Relaxed structures: Fm-3m Ca(111) on Cmcm LaRh(010)

6 cells of Ca(111) on 5 of LaRh(010), with [10-1] along [100]; the film is strained by +1.0% and +0.4% in the plane and −0.1% along its normal. The learned potential PET-MAD placed the film on the substrate, for up to three pairs of terminations. DFT then relaxed up to 6 Å on each side of the interface, with the rest of the substrate held and the rest of the film rigid, and the same atoms of each slab alone.

The interface (Ca24La20Rh20), relaxed in r2SCAN+rVV10:
64
Lattice="3.966 0 0 0 20.4891 0 0 0 34.56" pbc="T T F"
La 1.978 1.028 6.851
La 1.978 5.126 6.851
La 1.978 9.224 6.851
La 1.978 13.322 6.851
La 1.978 17.419 6.851
Rh 3.954 3.072 7.425
Rh 3.954 7.17 7.425
Rh 3.954 11.267 7.425
Rh 3.954 15.365 7.425
Rh 3.954 19.463 7.425
Rh 3.966 1.025 9.43
Rh 3.966 5.122 9.43
Rh 3.966 9.22 9.43
Rh 3.966 13.318 9.43
Rh 3.966 17.416 9.43
La 1.978 3.076 9.954
La 1.978 7.174 9.954
La 1.978 11.272 9.954
La 1.978 15.37 9.954
La 1.978 19.468 9.954
La 0 1.022 12.457
La 0.004 5.124 12.491
La 3.962 9.222 12.53
La 3.955 13.311 12.504
La 0 17.421 12.456
Rh 1.979 3.087 13.086
Rh 1.983 15.345 13.092
Rh 1.987 19.468 13.06
Rh 2.001 7.199 13.151
Rh 1.954 11.243 13.162
Rh 1.997 0.993 15.205
Rh 1.992 17.45 15.19
Rh 2.032 5.077 15.303
Rh 1.914 13.349 15.335
La 3.938 3.037 15.499
La 0.119 7.142 15.516
Rh 1.954 9.214 15.516
La 3.814 11.275 15.534
La 0.042 15.404 15.493
La 0.015 19.468 15.521
Ca 2.407 0.903 18.231
Ca 1.643 17.533 18.219
Ca 1.335 4.596 18.296
Ca 2.688 13.927 18.312
Ca 2.81 7.861 18.492
Ca 1.195 10.793 18.525
Ca 0.9 1.964 21.431
Ca 0.903 15.461 21.383
Ca 3.158 18.987 21.352
Ca 3.067 5.321 21.507
Ca 3.058 12.014 21.527
Ca 0.963 8.645 21.599
Ca 2.996 2.94 24.622
Ca 1.013 6.355 24.622
Ca 2.996 9.77 24.622
Ca 1.013 13.185 24.622
Ca 2.996 16.599 24.622
Ca 1.013 20.014 24.622
Ca 2.997 0.653 27.755
Ca 1.014 4.068 27.755
Ca 2.997 7.483 27.755
Ca 1.014 10.898 27.755
Ca 2.997 14.313 27.755
Ca 1.014 17.728 27.755

The strained slab of Fm-3m Ca(111) alone (Ca24), relaxed in r2SCAN+rVV10:
24
Lattice="3.966 0 0 0 20.4891 0 0 0 23.04" pbc="T T F"
Ca 3.007 0.744 6.803
Ca 1.022 4.159 6.804
Ca 3.002 7.575 6.801
Ca 1.015 10.988 6.804
Ca 2.995 14.401 6.803
Ca 1.03 17.818 6.8
Ca 1.028 1.848 9.919
Ca 3.01 5.262 9.919
Ca 1.026 8.673 9.918
Ca 3.005 12.091 9.92
Ca 1.02 15.505 9.919
Ca 3.014 18.92 9.917
Ca 3.004 2.955 13.107
Ca 1.021 6.37 13.107
Ca 3.004 9.785 13.107
Ca 1.021 13.2 13.107
Ca 3.004 16.614 13.107
Ca 1.021 20.029 13.107
Ca 3.005 0.668 16.24
Ca 1.022 4.083 16.24
Ca 3.005 7.498 16.24
Ca 1.022 10.913 16.24
Ca 3.005 14.328 16.24
Ca 1.022 17.743 16.24
